Relaxed point defects in AlInO3 (Pnma)

Each is one defect in a periodic cell, named by the atoms that it adds and removes. Nearby atoms may have rearranged, and its site needn't be the most stable one. Unless it was free, the lattice is the bulk crystal's, which may come from another functional.

Si in place of one Al atom (Al23In24O72Si, charge +1), loosely relaxed in r2SCAN+rVV10:
120
Lattice="5.9066 -9.4755 0 5.9066 9.4755 0 0 0 12.5051" pbc="T T T"
O 6.529 -5.554 1.038
O 6.535 -2.381 1.029
O 6.515 0.789 1.04
O 6.535 3.96 1.029
O 6.529 7.134 1.038
O 0.744 0.79 1.056
In 4.987 -7.09 1.21
O 3.635 -5.509 1.15
In 5.001 -3.939 1.214
O 9.541 -2.387 1.15
O 3.641 -2.335 1.175
In 5.032 -0.794 1.216
In 10.893 -0.806 1.211
O 3.549 0.79 1.177
O 9.566 0.79 1.161
In 5.032 2.373 1.216
O 3.641 3.914 1.174
In 5.002 5.519 1.214
Al 8.019 -5.551 1.999
Al 8.023 -2.387 2.011
Al 2.112 -2.345 2
Si 2.127 0.79 1.976
Al 8.028 0.79 2.01
Al 8.023 3.967 2.011
O 2.082 -0.661 2.803
O 2.082 2.241 2.803
O 7.991 -3.978 2.857
O 7.992 -0.796 2.852
O 7.992 2.376 2.853
O 7.991 5.557 2.858
O 5.052 -7.11 3.372
O 5.033 -3.945 3.384
O 5.017 -0.78 3.378
O 10.958 -0.785 3.372
O 5.017 2.361 3.378
O 5.034 5.525 3.384
Al 5.075 -5.528 4.232
Al 5.075 -2.366 4.237
Al 10.985 0.79 4.239
Al 5.075 3.946 4.238
Al 5.075 7.108 4.232
Al 5.075 0.79 4.252
O 6.623 -5.544 5.039
In 7.971 -3.947 5.039
In 7.97 -0.787 5.038
In 7.97 2.366 5.039
In 7.97 5.527 5.039
O 6.623 7.123 5.04
O 6.603 -2.367 5.079
In 2.064 -0.777 5.08
O 0.697 0.79 5.091
O 6.601 0.79 5.089
In 2.065 2.357 5.081
O 6.603 3.947 5.08
O 3.591 -5.527 5.219
O 3.58 -2.352 5.212
O 9.498 -2.368 5.219
O 3.585 0.79 5.233
O 9.498 0.79 5.218
O 3.58 3.932 5.213
O 8.229 -3.952 7.272
O 2.328 -0.79 7.288
O 8.231 -0.79 7.274
O 2.327 2.37 7.289
O 8.231 2.37 7.274
O 8.229 5.531 7.272
O 5.221 -7.104 7.388
O 5.222 -3.953 7.39
O 5.219 -0.792 7.398
O 11.127 -0.793 7.388
O 5.22 2.372 7.398
O 5.222 5.532 7.39
In 3.849 -5.528 7.469
In 3.857 -2.374 7.468
In 9.755 -2.368 7.468
In 3.861 0.791 7.483
In 9.76 0.79 7.462
In 3.857 3.953 7.468
Al 6.735 -7.101 8.256
Al 6.739 -3.948 8.259
Al 0.828 -0.795 8.255
Al 6.741 -0.791 8.256
Al 6.741 2.371 8.256
Al 6.739 5.528 8.259
O 6.77 -5.527 9.12
O 6.774 -2.369 9.119
O 0.862 0.789 9.102
O 6.771 0.79 9.114
O 6.774 3.949 9.119
O 6.77 7.107 9.121
O 3.823 -2.37 9.648
O 9.731 0.789 9.645
O 3.823 3.95 9.647
O 3.825 -5.533 9.653
O 9.732 -2.363 9.652
O 3.817 0.789 9.654
Al 3.784 -3.95 10.505
Al 3.781 -0.794 10.503
Al 9.69 -0.785 10.509
Al 3.781 2.373 10.502
Al 9.689 2.364 10.509
Al 3.783 5.53 10.505
In 0.901 0.791 11.249
In 6.798 -5.528 11.292
In 6.805 -2.368 11.293
In 6.799 0.79 11.282
In 6.805 3.949 11.293
In 6.799 7.106 11.292
O 8.169 -3.953 11.366
O 2.261 -0.788 11.37
O 8.168 -0.786 11.371
O 2.262 2.367 11.37
O 8.168 2.365 11.371
O 8.17 5.532 11.366
O 5.276 -7.127 11.505
O 5.273 -3.949 11.493
O 5.263 -0.782 11.505
O 11.184 -0.769 11.505
O 5.263 2.362 11.504
O 5.273 5.528 11.493
